Relaxed point defects in Cu2GeO3 (Cc)

Each is one defect in a periodic cell, named by the atoms that it adds and removes. Nearby atoms may have rearranged, and its site needn't be the most stable one. Unless it was free, the lattice is the bulk crystal's, which may come from another functional.

One Cu vacancy (Cu27Ge14O42, net moment 1 μB), relaxed in r2SCAN:
83
Lattice="-9.3245 0 -5.1194 0 10.647 0 -8.7734 -15.9705 -15.3336" pbc="T T T"
O -15.381 -5.79 -18.794
O -15.256 -9.764 -18.427
O -15.518 -13.645 -18.153
Ge -16.355 -4.51 -17.972
Cu -13.946 -6.661 -17.699
Cu -13.225 -13.889 -17.226
Cu -15.927 -8.561 -17.16
O -10.721 -15.58 -16.256
O -13.454 -10.252 -16.234
O -10.585 -11.56 -15.885
O -13.315 -6.242 -15.841
O -10.786 -7.725 -15.561
O -13.57 -2.387 -15.611
Ge -11.616 -6.19 -15.413
Ge -14.439 -0.89 -15.44
Cu -12.054 -9.263 -15.2
Cu -14.757 -3.982 -15.199
Cu -8.542 -7.552 -14.751
Cu -11.306 -12.723 -14.611
Cu -14.002 -7.459 -14.606
O -8.811 -11.069 -13.677
O -11.493 -5.78 -13.671
O -11.491 -9.84 -13.325
O -8.724 -4.597 -13.238
O -8.961 -8.288 -13.082
O -11.611 -2.974 -13.011
Ge -9.806 -9.794 -12.881
Ge -12.45 -4.498 -12.884
Cu -9.492 -6.383 -12.804
Cu -12.885 -1.398 -12.672
Cu -7.443 -12.094 -12.641
Cu -9.399 -3.271 -12.095
Cu -12.198 2.01 -12.073
O -6.832 -4.962 -11.105
O -12.349 -4.93 -11.129
O -9.648 0.406 -11.14
O -9.496 -6.197 -10.758
O -12.282 -0.894 -10.79
O -6.791 -0.859 -10.801
O -9.712 -2.375 -10.486
O -6.984 -7.739 -10.419
Ge -7.819 -6.217 -10.269
Ge -10.605 -0.888 -10.324
Cu -10.95 -3.962 -10.089
Cu -8.254 1.364 -10.083
Cu -7.466 -2.119 -9.577
Cu -10.201 3.2 -9.548
O -10.452 -0.421 -8.596
O -4.995 -0.443 -8.577
O -7.696 -5.755 -8.536
O -4.813 -4.482 -8.213
O -7.657 0.8 -8.197
O -10.333 6.177 -8.227
O -7.769 -2.965 -7.945
O -10.531 2.347 -7.926
O -5.091 2.326 -7.895
Ge -8.657 -4.445 -7.745
Ge -5.971 0.83 -7.747
Cu -9.012 -1.341 -7.59
Cu -6.311 3.891 -7.485
Cu -5.489 -3.265 -6.957
Cu -8.277 2.054 -6.927
O -5.779 0.355 -6.017
O -8.554 5.767 -6.001
O -8.36 -1.003 -5.73
O -5.679 4.487 -5.641
O -3.136 2.933 -5.358
O -8.466 2.999 -5.36
O -5.812 -2.435 -5.319
Ge -6.714 -0.946 -5.197
Ge -3.995 4.435 -5.195
Cu -4.409 1.353 -4.96
Cu -7.094 6.633 -4.985
Cu -6.407 3.194 -4.457
Cu -3.612 -2.12 -4.407
O -3.848 4.897 -3.454
O -3.762 0.844 -3.119
O -3.921 7.686 -2.776
Ge -2.085 0.851 -2.613
Ge -4.8 6.192 -2.639
Cu -2.434 3.913 -2.422
Cu -1.683 7.412 -1.861
Ge -0.129 4.393 -0.085

One interstitial H atom (Cu16Ge8HO24, net moment 1 μB), relaxed in r2SCAN with the lattice free:
49
Lattice="4.1284 5.4042 -5.1647 4.5924 -5.5767 -4.9413 -10.0587 -21.4877 0.3534" pbc="T T T"
Cu 1.114 -14.578 -9.2
Cu -1.214 -19.858 -9.143
Cu -2.264 -18.98 -7.181
Cu 4.767 -6.632 -7.168
Cu 5.527 -3.282 -6.882
Cu 0.422 -14.253 -6.659
Cu 3.109 -8.783 -6.729
O 5.134 0.461 -5.998
O 0.095 -10.486 -5.763
O 2.638 -5.099 -5.827
O -2.417 -15.823 -5.695
O 2.421 -0.783 -5.667
O 0.124 -6.516 -5.506
O -4.943 -17.251 -5.348
O -2.497 -11.824 -5.322
O -2.403 -18.676 -5.204
Ge 4.11 -0.763 -5.226
O -5.127 -23.781 -5.087
O 0.158 -13.27 -5.052
O 2.721 -7.913 -5.095
Ge -0.794 -11.818 -4.956
Ge 1.796 -6.437 -5.012
Ge -3.271 -17.197 -4.897
Cu 1.524 -9.529 -4.703
Cu -1.025 -14.949 -4.577
Cu 1.769 -2.015 -4.376
Cu -0.573 -7.705 -4.243
Cu -3.071 -13.09 -4.051
Cu -5.671 -18.291 -3.938
O 1.837 -5.93 -3.286
O -0.697 -11.322 -3.215
O -5.784 -21.823 -3.141
O -3.088 -16.854 -3.137
O -0.753 -4.442 -3.033
O 1.657 0.962 -3.023
O -5.693 -15.666 -2.942
O 1.814 -3.097 -2.855
O -3.419 -10.16 -2.759
O -0.951 -8.515 -2.605
Ge 0.912 -4.547 -2.559
O -3.068 -14.116 -2.53
Ge -4.056 -15.524 -2.359
Ge -1.677 -10.073 -2.354
O -5.795 -19.127 -2.279
H -5.355 -13.157 -2.308
Cu -4.611 -11.776 -2.26
Cu -2.251 -6.993 -2.348
Ge -6.714 -20.593 -2.225
Cu -7.272 -17.158 -1.984

One interstitial H atom (Cu24Ge12HO36, charge +1), loosely relaxed in r2SCAN:
73
Lattice="-6.5816 -5.3235 -5.1159 -6.5816 5.3235 -5.1159 3.294 0 -10.2107" pbc="T T T"
H -10.115 0.037 -18.471
Ge -7.938 0.882 -17.948
O -7.996 0.469 -16.208
O -5.18 -0.639 -15.889
Cu -3.976 -3.712 -15.452
O -5.229 2.909 -15.518
Ge -8.958 -0.879 -15.422
Ge -3.47 -0.781 -15.437
Cu -6.438 1.292 -15.233
Cu -5.864 -2.036 -14.763
Cu -3.045 3.182 -14.587
O -8.788 -0.444 -13.673
O -3.33 -0.438 -13.664
O -3.103 -4.382 -13.416
O -6.012 0.73 -13.303
O -5.986 -2.915 -13.091
O -0.627 -2.882 -13.06
O -3.414 2.332 -12.967
Ge -4.317 0.823 -12.811
Ge -9.754 0.85 -12.843
Cu -7.262 -1.268 -12.682
Cu -1.869 -1.277 -12.627
Cu -4.768 3.761 -12.576
Cu -3.909 -3.128 -12.135
Cu -6.7 2.044 -12.131
Cu -1.173 2.036 -12.098
O -9.6 0.399 -11.092
O -4.119 0.391 -11.069
O 1.363 0.363 -11.118
O -6.729 -0.902 -10.783
O -1.273 -0.904 -10.752
O -4.059 4.563 -10.833
O -6.902 2.945 -10.509
O -1.441 2.966 -10.496
O -4.092 -2.407 -10.404
Ge -10.52 -0.937 -10.284
Ge 0.414 -0.931 -10.259
Ge -5.054 -0.934 -10.245
Cu -5.359 -3.988 -10.131
Cu -8.186 1.337 -10.085
Cu -2.708 1.379 -10.092
Cu -7.424 -2.161 -9.58
Cu -4.72 3.262 -9.605
Cu -1.94 -2.122 -9.49
O -10.37 -0.483 -8.518
O -4.919 -0.428 -8.511
O 0.615 -0.395 -8.533
O -2.043 0.9 -8.264
O -4.866 -4.519 -8.21
O -7.526 0.945 -8.25
O -7.786 -3.022 -7.962
O -2.255 -2.974 -7.854
O -4.895 2.424 -7.934
Ge -5.837 0.946 -7.758
Ge -0.362 0.941 -7.757
Cu -3.532 -1.426 -7.507
Cu -6.199 4.013 -7.526
Cu -8.981 -1.516 -7.415
Cu -5.529 -3.196 -7.044
Cu -8.192 2.148 -6.979
Cu -2.724 2.118 -7.005
O -5.745 0.5 -5.995
O -0.242 0.45 -6.01
O -2.918 -0.781 -5.685
O -5.637 4.387 -5.623
O -5.924 -2.323 -5.419
O -2.994 2.909 -5.323
Ge -1.215 -0.872 -5.23
Cu -4.234 1.327 -4.999
Cu -3.615 -2.064 -4.502
O -1.088 -0.484 -3.46
O -3.809 0.739 -3.093
Ge -2.097 0.794 -2.667

One interstitial H atom (Cu24Ge12HO36, charge -1), loosely relaxed in r2SCAN:
73
Lattice="-6.5816 -5.3235 -5.1159 -6.5816 5.3235 -5.1159 3.294 0 -10.2107" pbc="T T T"
Ge -8.098 0.874 -17.932
O -7.921 0.362 -16.205
O -5.163 -0.707 -15.796
O -5.249 2.954 -15.675
Ge -8.864 -0.956 -15.379
Ge -3.472 -0.995 -15.361
Cu -6.35 1.231 -15.279
Cu -3.753 -3.98 -15.197
Cu -5.796 -2.114 -14.685
Cu -3.098 3.244 -14.638
O -3.279 -0.464 -13.621
O -8.728 -0.449 -13.641
O -5.885 0.899 -13.35
O -3.208 -4.486 -13.299
O -6.105 -3.019 -13.057
O -0.612 -2.945 -12.96
O -3.265 2.367 -13
Ge -9.723 0.893 -12.919
Ge -4.201 0.888 -12.842
Cu -1.941 -1.439 -12.568
Cu -4.619 3.982 -12.641
Cu -7.29 -1.47 -12.542
Cu -3.927 -3.235 -12.095
Cu -6.555 2.103 -12.08
Cu -0.973 2.133 -12.018
O 1.455 0.482 -11.224
O -4.107 0.407 -11.091
O -9.666 0.477 -11.149
O -1.24 -0.8 -10.796
O -6.877 -0.534 -10.783
O -3.957 4.306 -10.777
O -4.421 -2.4 -10.509
Ge 0.5 -0.82 -10.461
O -6.886 2.828 -10.388
Ge -10.666 -0.803 -10.344
Ge -5.195 -0.833 -10.316
O -1.347 2.875 -10.349
Cu -8.126 1.235 -10.152
Cu -7.864 -2.173 -10.119
Cu -2.646 1.288 -10.078
Cu -5.91 -3.547 -9.718
H -7.553 -3.636 -9.584
Cu -1.888 -2.049 -9.557
Cu -4.66 3.131 -9.492
O 0.616 -0.445 -8.679
O -4.983 -0.451 -8.556
O -10.413 -0.391 -8.589
O -4.829 -4.495 -8.267
O -7.641 0.709 -8.218
O -2.101 0.765 -8.179
O -2.236 -2.928 -7.957
Ge -0.38 0.77 -7.776
O -5.025 2.316 -7.843
Cu -8.803 -1.209 -7.708
Ge -5.953 0.823 -7.699
Cu -3.512 -1.333 -7.547
Cu -6.321 3.837 -7.516
O -7.586 -2.665 -7.363
Cu -5.536 -3.144 -7.077
Cu -8.303 2.074 -7.095
Cu -2.822 2.042 -7
O -0.107 0.17 -6.112
O -5.792 0.34 -5.971
O -2.851 -0.919 -5.675
O -5.785 4.546 -5.657
O -3.263 2.989 -5.454
O -5.704 -2.402 -5.276
Ge -1.157 -0.954 -5.177
Cu -4.428 1.105 -4.825
Cu -3.591 -2.086 -4.395
O -1.059 -0.473 -3.422
O -3.501 1.118 -3.164
Ge -1.76 1.142 -2.79

One interstitial H atom (Cu24Ge12HO36, charge +1), relaxed in HSE06:
73
Lattice="-6.5816 -5.3235 -5.1159 -6.5816 5.3235 -5.1159 3.294 0 -10.2107" pbc="T T T"
H -10.099 0.05 -18.461
Ge -7.938 0.875 -17.957
O -8.005 0.474 -16.228
O -5.155 -0.664 -15.879
Ge -3.459 -0.777 -15.454
O -5.255 2.924 -15.529
Cu -3.936 -3.747 -15.438
Ge -8.938 -0.864 -15.433
Cu -6.413 1.266 -15.206
Cu -5.89 -2.021 -14.742
Cu -3.074 3.187 -14.592
O -8.797 -0.449 -13.691
O -3.331 -0.445 -13.689
O -3.093 -4.393 -13.402
O -5.982 0.719 -13.284
O -6.008 -2.943 -13.094
O -0.657 -2.902 -13.076
O -3.442 2.312 -12.986
Ge -9.738 0.839 -12.849
Ge -4.299 0.803 -12.827
Cu -7.249 -1.255 -12.649
Cu -1.837 -1.222 -12.614
Cu -4.759 3.766 -12.545
Cu -3.951 -3.114 -12.162
Cu -6.712 2.017 -12.127
Cu -1.179 2.045 -12.118
O -9.61 0.403 -11.104
O -4.12 0.389 -11.091
O 1.352 0.373 -11.123
O -4.025 4.562 -10.828
O -6.719 -0.892 -10.745
O -1.248 -0.896 -10.728
O -6.915 2.964 -10.529
O -1.458 2.985 -10.522
O -4.125 -2.388 -10.426
Ge -10.527 -0.916 -10.292
Ge -5.046 -0.916 -10.258
Ge 0.427 -0.916 -10.262
Cu -5.331 -4.025 -10.096
Cu -8.16 1.311 -10.067
Cu -2.678 1.327 -10.077
Cu -7.454 -2.149 -9.567
Cu -4.743 3.285 -9.604
Cu -1.958 -2.125 -9.499
O -10.397 -0.475 -8.535
O -4.928 -0.426 -8.531
O 0.612 -0.408 -8.539
O -4.84 -4.528 -8.185
O -7.519 0.926 -8.226
O -2.021 0.89 -8.24
O -7.808 -3.039 -7.96
O -4.929 2.41 -7.952
O -2.276 -2.988 -7.868
Ge -5.837 0.935 -7.773
Ge -0.352 0.916 -7.756
Cu -3.496 -1.367 -7.501
Cu -6.165 4.07 -7.499
Cu -8.944 -1.487 -7.434
Cu -5.542 -3.196 -7.054
Cu -8.212 2.129 -6.971
Cu -2.755 2.113 -7.006
O -5.757 0.497 -6.018
O -0.248 0.453 -6.017
O -2.893 -0.776 -5.669
O -5.639 4.426 -5.584
O -5.934 -2.308 -5.434
O -3.049 2.927 -5.336
Ge -1.204 -0.864 -5.234
Cu -4.222 1.28 -4.984
Cu -3.635 -2.045 -4.496
O -1.102 -0.488 -3.471
O -3.781 0.736 -3.077
Ge -2.086 0.781 -2.669

One interstitial H atom (Cu24Ge12HO36, atomic moments summing to 0.9 μB), relaxed in HSE06:
73
Lattice="-6.5816 -5.3235 -5.1159 -6.5816 5.3235 -5.1159 3.294 0 -10.2107" pbc="T T T"
Ge -8.1 0.846 -17.965
O -7.92 0.438 -16.218
O -5.123 -0.831 -15.87
O -5.271 2.956 -15.614
Ge -3.442 -0.875 -15.405
Ge -8.878 -0.838 -15.391
Cu -3.725 -4.011 -15.157
Cu -6.379 1.276 -15.194
Cu -3.073 3.197 -14.776
Cu -5.828 -2.127 -14.69
O -3.345 -0.468 -13.659
O -8.747 -0.424 -13.645
O -3.208 -4.605 -13.284
O -5.964 0.728 -13.293
O -3.257 2.276 -13.166
O -6.078 -2.989 -13.037
O -0.663 -2.971 -13.031
Ge -4.267 0.882 -12.866
Ge -9.683 0.876 -12.831
Cu -7.187 -1.265 -12.66
Cu -1.877 -1.323 -12.604
Cu -4.477 3.945 -12.557
Cu -6.742 2.195 -12.212
Cu -3.912 -3.28 -12.119
Cu -1.176 2.105 -12.104
H -5.266 2.671 -11.877
O -9.606 0.417 -11.098
O -4.089 0.41 -11.131
O 1.366 0.441 -11.087
O -6.7 -0.864 -10.753
O -1.263 -0.864 -10.745
O -3.984 4.618 -10.701
O -4.119 -2.391 -10.471
O -1.476 2.962 -10.459
O -7.111 2.931 -10.438
Ge -10.571 -0.896 -10.323
Ge -5.015 -0.904 -10.316
Ge 0.423 -0.878 -10.303
Cu -5.361 -4.073 -10.099
Cu -2.66 1.316 -10.083
Cu -8.241 1.345 -9.995
Cu -4.76 3.236 -9.632
Cu -7.433 -2.093 -9.538
Cu -1.971 -2.12 -9.523
O -10.452 -0.45 -8.58
O -4.905 -0.459 -8.57
O 0.558 -0.454 -8.559
O -4.763 -4.395 -8.212
O -7.581 0.752 -8.19
O -2.074 0.819 -8.208
O -5.045 2.339 -7.994
O -7.738 -2.936 -7.896
O -2.137 -2.984 -7.846
Ge -5.887 0.829 -7.774
Ge -0.389 0.849 -7.754
Cu -6.235 3.945 -7.57
Cu -8.958 -1.301 -7.549
Cu -3.42 -1.29 -7.494
Cu -5.498 -3.194 -6.981
Cu -8.299 2.07 -7.04
Cu -2.794 2.073 -7.004
O -5.771 0.406 -6.024
O -0.279 0.394 -6.008
O -5.658 4.52 -5.713
O -2.969 -0.757 -5.615
O -3.1 2.943 -5.379
O -5.852 -2.373 -5.344
Ge -1.285 -0.838 -5.157
Cu -4.284 1.281 -4.982
Cu -3.688 -2.058 -4.438
O -1.105 -0.394 -3.425
O -3.729 0.844 -3.085
Ge -2.054 0.906 -2.612

One interstitial H atom (Cu24Ge12HO36, charge -1), relaxed in HSE06:
73
Lattice="-6.5816 -5.3235 -5.1159 -6.5816 5.3235 -5.1159 3.294 0 -10.2107" pbc="T T T"
Ge -8.085 0.859 -17.941
O -7.931 0.366 -16.22
O -5.118 -0.737 -15.787
O -5.261 2.958 -15.669
Ge -3.438 -0.952 -15.369
Ge -8.865 -0.929 -15.386
Cu -3.746 -4.037 -15.174
Cu -6.326 1.203 -15.249
Cu -5.827 -2.113 -14.691
Cu -3.114 3.264 -14.635
O -8.753 -0.441 -13.656
O -3.294 -0.454 -13.629
O -3.189 -4.489 -13.265
O -5.886 0.887 -13.308
O -6.138 -3.03 -13.066
O -0.633 -2.962 -12.965
O -3.3 2.356 -13.015
Ge -9.734 0.888 -12.925
Ge -4.208 0.884 -12.844
Cu -7.255 -1.429 -12.583
Cu -1.916 -1.394 -12.573
Cu -4.589 4.038 -12.621
Cu -3.967 -3.282 -12.054
Cu -6.594 2.096 -12.061
Cu -0.99 2.145 -12.043
O -9.667 0.492 -11.163
O 1.428 0.456 -11.228
O -4.111 0.41 -11.1
O -1.225 -0.81 -10.792
O -6.84 -0.575 -10.774
O -3.948 4.349 -10.755
O -4.443 -2.394 -10.494
Ge 0.496 -0.832 -10.451
Ge -10.639 -0.787 -10.353
O -6.914 2.856 -10.381
O -1.386 2.903 -10.385
Ge -5.172 -0.829 -10.321
Cu -7.842 -2.177 -10.102
Cu -8.105 1.226 -10.126
Cu -2.608 1.251 -10.08
Cu -5.915 -3.6 -9.723
H -7.588 -3.667 -9.601
Cu -1.906 -2.053 -9.564
Cu -4.689 3.166 -9.505
O 0.595 -0.455 -8.684
O -4.979 -0.453 -8.567
O -10.413 -0.39 -8.606
O -4.828 -4.504 -8.246
O -7.608 0.72 -8.189
O -2.082 0.757 -8.184
O -2.268 -2.946 -7.983
O -5.058 2.316 -7.873
Ge -0.379 0.761 -7.781
Cu -8.782 -1.215 -7.714
Ge -5.93 0.818 -7.718
Cu -3.471 -1.294 -7.524
Cu -6.278 3.899 -7.481
O -7.601 -2.715 -7.374
Cu -8.314 2.071 -7.083
Cu -5.563 -3.186 -7.039
Cu -2.834 2.042 -7.034
O -0.117 0.164 -6.13
O -5.776 0.364 -5.988
O -2.84 -0.906 -5.649
O -5.753 4.577 -5.627
O -3.241 3.029 -5.495
O -5.751 -2.385 -5.266
Ge -1.158 -0.929 -5.172
Cu -4.364 1.074 -4.849
Cu -3.609 -2.093 -4.399
O -1.067 -0.471 -3.426
O -3.485 1.12 -3.166
Ge -1.77 1.109 -2.779

N in place of one O atom (Cu24Ge12NO35, charge -1), loosely relaxed in r2SCAN:
72
Lattice="-6.5816 -5.3235 -5.1159 -6.5816 5.3235 -5.1159 3.294 0 -10.2107" pbc="T T T"
Ge -8.082 0.917 -17.974
O -7.946 0.443 -16.226
O -5.074 -0.883 -15.938
O -5.225 2.922 -15.553
Ge -8.935 -0.858 -15.43
Cu -3.74 -3.926 -15.261
Ge -3.399 -0.922 -15.324
Cu -6.498 1.276 -15.14
Cu -5.793 -2.114 -14.709
Cu -3.029 3.189 -14.605
O -8.771 -0.404 -13.68
N -3.341 -0.653 -13.539
O -3.176 -4.437 -13.376
O -5.917 0.913 -13.288
O -6.097 -2.931 -13.045
O -0.528 -2.941 -12.981
O -3.348 2.359 -12.959
Ge -4.19 0.786 -12.863
Ge -9.766 0.887 -12.875
Cu -7.328 -1.322 -12.681
Cu -4.635 3.874 -12.652
Cu -1.868 -1.376 -12.639
Cu -3.886 -3.095 -12.211
Cu -6.597 2.125 -12.054
Cu -1.153 2.111 -12.086
O -9.62 0.412 -11.128
O 1.398 0.422 -11.093
O -4.189 0.523 -11.036
O -1.235 -0.882 -10.773
O -6.776 -0.847 -10.797
O -4.049 4.506 -10.785
O -4.166 -2.345 -10.477
O -6.935 2.951 -10.422
O -1.45 2.96 -10.443
Ge -10.575 -0.903 -10.313
Ge -5.084 -0.853 -10.291
Ge 0.452 -0.905 -10.283
Cu -5.403 -3.911 -10.187
Cu -8.2 1.348 -10.107
Cu -2.756 1.448 -10.065
Cu -7.444 -2.109 -9.575
Cu -1.948 -2.092 -9.531
Cu -4.723 3.245 -9.542
O -10.425 -0.412 -8.575
O -4.972 -0.438 -8.527
O 0.575 -0.421 -8.536
O -4.857 -4.526 -8.304
O -7.602 0.848 -8.244
O -2.106 0.843 -8.229
O -7.71 -2.937 -7.924
O -2.274 -2.936 -7.896
O -4.994 2.375 -7.899
Ge -0.411 0.889 -7.754
Ge -5.92 0.883 -7.716
Cu -6.291 3.936 -7.55
Cu -3.557 -1.411 -7.544
Cu -9 -1.317 -7.545
Cu -5.531 -3.242 -7.096
Cu -8.271 2.098 -6.998
Cu -2.788 2.076 -6.977
O -5.769 0.417 -5.984
O -0.274 0.429 -6
O -2.945 -0.829 -5.683
O -5.687 4.428 -5.673
O -5.761 -2.401 -5.454
O -3.073 2.926 -5.337
Ge -1.257 -0.868 -5.19
Cu -4.379 1.351 -4.952
Cu -3.62 -2.08 -4.43
O -1.11 -0.413 -3.44
O -3.743 0.876 -3.106
Ge -2.055 0.906 -2.623

N in place of one O atom (Cu24Ge12NO35, charge +1), loosely relaxed in r2SCAN:
72
Lattice="-6.5816 -5.3235 -5.1159 -6.5816 5.3235 -5.1159 3.294 0 -10.2107" pbc="T T T"
Ge -8.046 0.892 -17.991
O -7.891 0.4 -16.254
O -5.133 -0.832 -15.855
O -5.263 2.903 -15.556
Ge -8.903 -0.85 -15.419
Ge -3.422 -0.857 -15.363
Cu -6.136 1.02 -15.354
Cu -3.8 -3.926 -15.165
Cu -5.814 -2.134 -14.652
Cu -3.018 3.228 -14.613
O -8.752 -0.381 -13.677
O -3.299 -0.423 -13.605
O -5.93 0.866 -13.368
O -3.166 -4.46 -13.333
O -6.161 -2.967 -13.011
O -0.592 -2.906 -13.012
O -3.336 2.396 -12.965
Ge -9.694 0.966 -12.887
Ge -4.258 0.901 -12.809
Cu -7.382 -1.406 -12.633
Cu -4.609 3.909 -12.613
Cu -1.934 -1.408 -12.492
Cu -6.689 2.169 -12.232
Cu -3.896 -3.219 -12.11
Cu -1.118 2.087 -12.043
O 1.402 0.407 -11.061
O -9.537 0.475 -11.144
O -4.203 0.508 -11.042
O -6.857 -0.75 -10.752
O -4.026 4.506 -10.759
O -1.233 -0.811 -10.692
N -4.33 -2.481 -10.49
O -6.962 2.918 -10.521
Ge -10.517 -0.827 -10.355
O -1.462 2.934 -10.416
Ge -5.13 -0.883 -10.279
Ge 0.448 -0.912 -10.242
Cu -7.728 1.041 -10.217
Cu -5.4 -3.975 -10.068
Cu -2.554 -2.056 -10.068
Cu -2.714 1.381 -10.032
Cu -7.52 -2.077 -9.548
Cu -4.713 3.256 -9.522
O -10.366 -0.4 -8.593
O 0.55 -0.475 -8.48
O -4.97 -0.414 -8.513
O -4.831 -4.505 -8.181
O -2.142 0.769 -8.184
O -7.57 0.887 -8.233
O -2.174 -2.882 -8.054
O -7.721 -2.95 -7.891
O -4.978 2.413 -7.87
Cu -3.359 -1.335 -7.722
Ge -0.444 0.831 -7.696
Ge -5.888 0.915 -7.7
Cu -8.996 -1.388 -7.542
Cu -6.24 3.988 -7.536
Cu -8.285 2.161 -7.052
Cu -5.536 -3.244 -6.975
Cu -2.789 2.073 -6.979
O -0.294 0.393 -5.941
O -5.786 0.488 -5.939
O -2.976 -0.861 -5.732
O -5.646 4.458 -5.659
O -3.056 2.968 -5.36
O -5.824 -2.358 -5.346
Ge -1.3 -0.924 -5.179
Cu -4.321 1.406 -4.939
Cu -3.675 -2.028 -4.438
O -1.121 -0.455 -3.425
O -3.743 0.869 -3.091
Ge -2.051 0.871 -2.601

N in place of one O atom (Cu24Ge12NO35, atomic moments summing to 1 μB), loosely relaxed in r2SCAN:
72
Lattice="-6.5816 -5.3235 -5.1159 -6.5816 5.3235 -5.1159 3.294 0 -10.2107" pbc="T T T"
Ge -8.112 0.877 -17.971
O -7.881 0.393 -16.212
O -5.122 -0.888 -15.868
O -5.253 2.947 -15.583
Ge -8.873 -0.889 -15.413
Ge -3.43 -0.911 -15.388
Cu -6.504 1.377 -15.212
Cu -3.75 -4.036 -15.041
Cu -3.065 3.143 -14.774
Cu -5.809 -2.115 -14.623
O -8.805 -0.447 -13.66
O -3.283 -0.41 -13.65
N -3.289 -4.51 -13.277
O -5.972 0.803 -13.349
O -3.432 2.415 -13.077
O -6.174 -2.955 -13
O -0.578 -2.956 -12.979
Ge -9.769 0.88 -12.88
Ge -4.284 0.894 -12.86
Cu -3.925 4.393 -12.823
Cu -7.429 -1.409 -12.614
Cu -1.857 -1.38 -12.643
Cu -3.892 -3.256 -12.062
Cu -6.701 2.01 -12.106
Cu -1.135 2.08 -12.073
O -9.602 0.421 -11.134
O -4.127 0.448 -11.104
O 1.39 0.432 -11.096
O -6.799 -0.837 -10.77
O -1.277 -0.834 -10.782
O -3.982 4.42 -10.81
O -6.906 2.914 -10.477
O -4.197 -2.365 -10.445
O -1.412 2.913 -10.427
Ge -10.549 -0.895 -10.316
Ge -5.099 -0.863 -10.303
Ge 0.415 -0.879 -10.288
Cu -5.491 -3.911 -10.111
Cu -8.184 1.332 -10.091
Cu -2.69 1.369 -10.075
Cu -1.964 -2.097 -9.566
Cu -4.7 3.17 -9.601
Cu -7.462 -2.108 -9.54
O -10.388 -0.416 -8.58
O 0.54 -0.47 -8.538
O -4.946 -0.432 -8.548
O -4.877 -4.491 -8.259
O -7.602 0.815 -8.226
O -2.138 0.78 -8.206
O -2.263 -2.953 -7.927
O -7.732 -2.95 -7.892
O -4.993 2.366 -7.926
Ge -0.432 0.828 -7.751
Ge -5.91 0.874 -7.738
Cu -6.243 3.938 -7.615
Cu -3.516 -1.379 -7.542
Cu -8.999 -1.337 -7.535
Cu -5.548 -3.235 -7.025
Cu -8.28 2.105 -7.027
Cu -2.804 2.051 -6.983
O -5.76 0.402 -5.99
O -0.287 0.403 -5.992
O -2.943 -0.876 -5.662
O -5.645 4.438 -5.737
O -5.854 -2.432 -5.367
O -3.069 2.918 -5.344
Ge -1.241 -0.915 -5.198
Cu -4.346 1.363 -4.982
Cu -3.604 -2.106 -4.406
O -1.108 -0.438 -3.45
O -3.761 0.845 -3.112
Ge -2.063 0.876 -2.636

Sn in place of one Ge atom (Cu24Ge11O36Sn), loosely relaxed in r2SCAN:
72
Lattice="-6.5816 -5.3235 -5.1159 -6.5816 5.3235 -5.1159 3.294 0 -10.2107" pbc="T T T"
Sn -8.309 1.149 -18.054
O -7.986 0.498 -16.144
O -5.149 -0.838 -15.875
O -5.243 2.959 -15.56
Ge -8.896 -0.863 -15.413
Ge -3.446 -0.872 -15.443
Cu -6.535 1.404 -15.197
Cu -3.508 -3.88 -14.877
Cu -3.024 3.21 -14.692
Cu -5.835 -2.079 -14.645
O -3.26 -0.431 -13.69
O -8.792 -0.476 -13.641
O -3.638 -4.965 -13.293
O -5.919 0.877 -13.337
O -6.127 -2.992 -13.04
O -3.327 2.391 -13.033
Ge -9.722 0.87 -12.868
Ge -4.222 0.888 -12.874
Cu -1.698 -1.269 -12.773
Cu -7.414 -1.392 -12.592
Cu -4.628 4.02 -12.647
Cu -4.118 -3.372 -12.273
Cu -6.593 2.122 -12.101
Cu -1.138 2.111 -12.107
O -9.582 0.435 -11.119
O -4.089 0.411 -11.13
O 1.409 0.469 -11.031
O -6.739 -0.903 -10.783
O -1.273 -0.841 -10.828
O -4.018 4.435 -10.755
O -4.136 -2.424 -10.61
O -6.918 2.954 -10.459
O -1.409 2.954 -10.455
Ge -10.532 -0.88 -10.29
Ge -5.034 -0.926 -10.349
Ge 0.414 -0.867 -10.31
Cu -5.421 -3.959 -10.089
Cu -8.164 1.365 -10.097
Cu -2.7 1.411 -10.122
Cu -1.971 -2.119 -9.625
Cu -7.423 -2.105 -9.507
Cu -4.683 3.205 -9.517
O -4.91 -0.462 -8.594
O -10.423 -0.378 -8.574
O 0.385 -0.528 -8.528
O -4.825 -4.528 -8.268
O -7.566 0.839 -8.234
O -2.182 0.857 -8.24
O -2.226 -2.962 -7.96
O -7.756 -2.904 -7.853
O -4.981 2.363 -7.885
Ge -5.87 0.85 -7.777
Ge -0.495 0.851 -7.753
Cu -3.461 -1.393 -7.614
Cu -9.06 -1.302 -7.541
Cu -6.263 3.945 -7.544
Cu -5.543 -3.216 -7.136
Cu -8.258 2.125 -7.019
Cu -2.809 2.108 -6.98
O -5.732 0.406 -6.021
O -0.274 0.444 -5.998
O -2.901 -0.771 -5.759
O -5.635 4.476 -5.703
O -5.877 -2.387 -5.497
O -3.043 2.939 -5.326
Ge -1.23 -0.86 -5.179
Cu -4.328 1.375 -4.969
Cu -3.51 -2.001 -4.481
O -1.086 -0.39 -3.427
O -3.736 0.822 -3.094
O -3.591 -2.748 -2.794
Ge -2.047 0.902 -2.572
